Relaxed structures from a DFT study of interstitial Cl in amorphous InGaZnO4 (cooled at 3 K/ps)

They can include metastable forms and reference structures, such as a clean host or a free molecule. Learned potentials proposed many of the starting structures, and made any amorphous part.

A periodic cell (ClGa24In24O96Zn24, charge -1), relaxed in r2SCAN:
169
Lattice="12.854 0 0 0 12.854 0 0 0 12.854" pbc="T T T"
In 3.441 4.052 0.002
O 0.269 7.848 0.143
O 12.729 2.501 0.374
In 6.101 11.645 0.493
O 10.664 9.728 0.601
O 1.989 12.831 0.674
O 5.079 2.869 0.755
Ga 11.946 4.126 0.78
Zn 1.419 6.207 0.864
In 11.632 11.505 0.904
O 9.834 12.682 0.876
O 7.867 10.578 1.046
O 10.275 6.958 1.139
Ga 11.602 8.278 1.11
Ga 1.76 8.921 1.057
In 3.744 1.05 1.23
O 7.822 2.598 1.23
Zn 9.643 1.764 1.305
In 5.487 6.093 1.317
O 7.398 6.947 1.315
O 0.429 10.223 1.348
O 2.55 2.819 1.518
Zn 8.565 4.456 1.51
O 10.428 3.626 1.693
O 0.206 5.093 1.845
O 3.45 5.37 1.762
O 2.981 10.212 1.777
O 5.599 0.306 1.981
In 0.859 1.821 2.07
O 4.893 7.924 2.182
In 7.181 8.84 2.179
O 12.659 0.017 2.275
O 1.779 7.52 2.327
Zn 8.987 11.472 2.34
In 1.536 11.551 2.537
In 6.141 2.636 2.583
O 5.848 10.453 2.657
O 6.13 4.764 2.775
Ga 4.291 9.553 2.82
O 11.81 8.246 3.046
O 2.456 0.484 3.075
Zn 3.412 6.894 3.12
Zn 3.124 4.004 3.191
O 10.819 11.316 3.173
O 10.19 1.39 3.281
O 8.751 5.274 3.308
O 8.912 8.894 3.31
In 10.036 6.962 3.399
Zn 6.17 12.165 3.631
Ga 11.534 0.193 3.722
O 4.32 2.558 3.707
In 0.424 6.192 3.669
O 12.734 2.466 3.814
In 10.899 3.58 3.811
O 8.075 12.123 3.946
Ga 7.087 5.685 4.045
Ga 11.61 9.834 3.982
O 11.435 5.522 4.184
O 0.54 10.489 4.337
Ga 3.596 1.038 4.39
O 6.896 2.014 4.395
O 6.691 7.497 4.429
O 3.659 9.33 4.525
O 1.821 4.575 4.601
O 4.57 12.357 4.74
In 8.718 1.299 4.762
O 4.037 6.209 4.759
O 1.372 7.273 5.139
Zn 8.252 8.444 5.126
Zn 1.796 9.117 5.159
Zn 1.082 2.82 5.33
Zn 9.094 11.305 5.437
O 12.143 0.188 5.453
O 9.893 7.516 5.451
O 9.992 2.919 5.579
O 6.878 4.875 5.672
In 4.914 7.925 5.682
O 10.938 10.341 5.696
O 2.476 1.481 5.764
Zn 6.357 3.016 5.916
Ga 2.52 5.977 5.891
Ga 3.986 11.202 6.051
O 9.262 0.128 6.334
In 0.079 11.341 6.352
Zn 11.252 1.546 6.505
O 8.446 9.789 6.531
O 5.219 9.932 6.514
O 2.244 10.663 6.528
Zn 10.435 6.552 6.921
O 0.128 2.595 7.107
O 4.955 2.603 7.098
Ga 6.978 5.769 7.248
O 3.506 7.19 7.165
Ga 3.542 1.518 7.262
Cl 12.781 8.886 7.325
Ga 10.222 9.566 7.316
O 1.536 5.386 7.402
O 6.334 7.553 7.364
O 3.992 12.544 7.468
O 7.663 2.615 7.555
In 9.526 3.788 7.637
O 11.306 5.011 7.557
Ga 0.093 4.334 7.841
O 8.686 5.726 7.848
In 6.775 9.769 7.788
Zn 8.463 0.786 7.948
O 10.322 1.92 8.107
O 10.099 8.027 8.334
O 6.955 11.902 8.311
O 5.798 4.998 8.436
O 0.516 12.012 8.391
Zn 1.857 7.03 8.541
O 10.253 11.028 8.454
O 2.585 2.261 8.61
In 2.283 10.757 8.723
In 4.838 6.839 8.847
In 0.729 1.391 8.922
In 6.053 2.94 8.886
Ga 5.255 12.293 8.862
O 2.193 8.78 9.344
Zn 8.61 7.161 9.36
Zn 2.68 4.049 9.497
Zn 8.561 11.351 9.52
O 5.115 1.113 9.593
O 0.595 3.922 9.634
O 4.232 10.923 9.572
O 3.158 5.921 9.728
O 7.55 9.533 9.657
O 8.769 0.617 9.902
O 9.758 3.748 9.888
Zn 11.287 7.856 9.908
O 11.873 0.99 10.032
Ga 10.145 1.918 9.973
O 0.196 6.852 10.047
In 11.615 11.506 9.992
O 6.909 6.848 10.226
O 1.995 0.543 10.546
O 4.77 8.249 10.463
O 12.049 9.542 10.493
Ga 3.666 1.317 10.754
O 6.693 3.34 10.811
Ga 0.361 5.242 10.924
O 9.904 6.782 10.868
O 3.51 3.114 11.024
Ga 6.57 8.644 10.997
In 0.965 8.679 11.058
Ga 9.963 4.958 11.192
Zn 6.648 5.202 11.176
Ga 3.887 9.803 11.155
O 2.13 10.645 11.184
O 9.704 11.366 11.187
Zn 3.506 6.764 11.48
Ga 9.101 0.125 11.896
O 10.091 1.73 11.939
O 11.687 4.817 11.935
Ga 1.551 12.22 11.901
O 12.521 12.19 11.949
Zn 12.05 1.302 11.976
O 1.839 5.345 12.071
O 8.032 8.486 12.133
O 5.49 10.086 12.095
O 4.572 0.535 12.205
O 4.956 5.617 12.228
O 7.32 0.136 12.283
In 6.457 1.987 12.325
O 2.781 8.412 12.323
O 8.533 5.137 12.445
Zn 9.091 10.023 12.428
Ga 8.806 6.981 12.838

A periodic cell (ClGa24In24O96Zn24, charge -1), relaxed in HSE06:
169
Lattice="12.854 0 0 0 12.854 0 0 0 12.854" pbc="T T T"
In 3.437 4.05 0.021
O 0.251 7.864 0.149
O 12.719 2.477 0.396
In 6.11 11.649 0.452
O 10.671 9.757 0.605
O 2.019 12.801 0.672
O 5.081 2.862 0.771
Ga 11.948 4.105 0.785
Zn 1.376 6.216 0.854
In 11.645 11.516 0.904
O 9.844 12.684 0.868
O 7.846 10.581 1.049
O 10.258 6.991 1.137
Ga 11.589 8.3 1.119
Ga 1.754 8.913 1.071
In 3.751 1.043 1.22
O 7.816 2.603 1.236
Zn 9.637 1.761 1.315
In 5.476 6.101 1.33
O 7.359 6.996 1.281
O 0.436 10.233 1.344
O 2.55 2.792 1.507
Zn 8.58 4.456 1.511
O 10.433 3.62 1.709
O 0.21 5.068 1.846
O 3.46 5.344 1.778
O 2.968 10.185 1.819
O 5.578 0.249 1.944
In 0.865 1.812 2.078
O 4.857 7.899 2.19
In 7.185 8.846 2.201
O 12.667 0.013 2.278
O 1.757 7.498 2.327
Zn 8.99 11.487 2.328
In 1.543 11.549 2.525
In 6.146 2.664 2.587
O 5.851 10.4 2.698
O 6.141 4.779 2.773
Ga 4.287 9.525 2.841
O 11.788 8.27 3.043
O 2.445 0.476 3.074
Zn 3.395 6.877 3.128
Zn 3.134 3.982 3.196
O 10.82 11.322 3.178
O 10.201 1.382 3.287
O 8.736 5.321 3.285
O 8.905 8.889 3.316
In 10.046 6.968 3.399
Zn 6.162 12.135 3.603
Ga 11.539 0.182 3.722
O 4.329 2.524 3.684
In 0.441 6.14 3.676
O 12.747 2.464 3.814
In 10.921 3.565 3.815
O 8.07 12.136 3.933
Ga 11.609 9.844 3.988
O 11.437 5.511 4.146
Ga 7.087 5.698 4.052
O 0.538 10.493 4.341
Ga 3.596 1.016 4.38
O 6.926 2.058 4.384
O 6.678 7.498 4.444
O 3.652 9.284 4.536
O 1.823 4.565 4.6
In 8.722 1.299 4.747
O 4.562 12.336 4.722
O 4.019 6.206 4.779
O 1.353 7.254 5.135
Zn 8.257 8.432 5.13
Zn 1.786 9.106 5.148
Zn 1.092 2.808 5.34
O 9.884 7.486 5.441
Zn 9.085 11.311 5.431
O 12.139 0.181 5.455
O 9.996 2.917 5.566
O 6.882 4.891 5.677
In 4.905 7.913 5.693
O 10.936 10.34 5.7
O 2.508 1.495 5.76
Zn 6.375 3.027 5.925
Ga 2.51 5.98 5.902
Ga 3.996 11.21 6.062
O 9.239 0.138 6.32
In 0.092 11.345 6.341
Zn 11.255 1.561 6.498
O 8.444 9.792 6.53
O 5.213 9.926 6.516
O 2.256 10.678 6.529
Zn 10.432 6.558 6.934
O 0.137 2.584 7.122
O 4.965 2.627 7.108
O 3.505 7.185 7.177
Ga 3.561 1.537 7.265
Ga 6.978 5.774 7.255
Cl 12.8 8.924 7.321
Ga 10.218 9.585 7.32
O 1.53 5.379 7.402
O 6.322 7.55 7.369
O 4.028 12.571 7.438
O 11.309 4.995 7.533
O 7.669 2.635 7.57
In 9.533 3.793 7.647
In 6.772 9.777 7.773
Zn 8.474 0.805 7.943
Ga 0.092 4.324 7.851
O 8.686 5.723 7.851
O 10.32 1.931 8.103
O 10.114 8.04 8.322
O 6.941 11.895 8.321
O 5.808 5.004 8.449
O 0.534 12.009 8.377
O 10.254 11.033 8.465
O 2.578 2.249 8.612
Zn 1.865 7.018 8.56
In 2.263 10.726 8.706
In 4.837 6.836 8.847
In 0.745 1.349 8.911
In 6.06 2.948 8.889
Ga 5.244 12.3 8.854
Zn 8.621 7.147 9.366
O 2.188 8.779 9.359
Zn 2.663 4.045 9.522
O 4.2 10.938 9.546
Zn 8.551 11.348 9.52
O 5.098 1.124 9.574
O 0.593 3.948 9.642
O 7.534 9.533 9.633
O 3.17 5.921 9.734
O 8.781 0.62 9.894
O 9.773 3.748 9.898
Zn 11.296 7.866 9.904
O 11.883 0.978 10.013
Ga 10.155 1.918 9.967
In 11.601 11.505 10.004
O 0.204 6.865 10.067
O 6.907 6.846 10.23
O 4.773 8.252 10.457
O 12.066 9.555 10.482
O 1.992 0.555 10.563
Ga 3.661 1.333 10.748
O 6.669 3.337 10.819
O 9.924 6.771 10.841
Ga 0.361 5.255 10.937
O 3.493 3.121 11.046
Ga 6.576 8.642 10.977
In 0.965 8.69 11.07
Ga 3.884 9.807 11.126
Ga 9.974 4.963 11.198
Zn 6.628 5.203 11.184
O 2.135 10.643 11.183
O 9.696 11.373 11.186
Zn 3.506 6.765 11.487
Ga 9.105 0.135 11.886
O 10.106 1.723 11.925
O 11.693 4.812 11.949
Ga 1.559 12.214 11.899
O 12.529 12.191 11.949
Zn 12.059 1.3 11.963
O 1.841 5.345 12.079
O 8.059 8.491 12.088
O 5.484 10.108 12.064
O 4.58 0.566 12.192
O 7.329 0.159 12.282
In 6.444 1.991 12.332
O 4.949 5.616 12.253
O 2.762 8.41 12.327
O 8.546 5.155 12.45
Zn 9.091 10.034 12.445
Ga 8.788 6.995 12.846
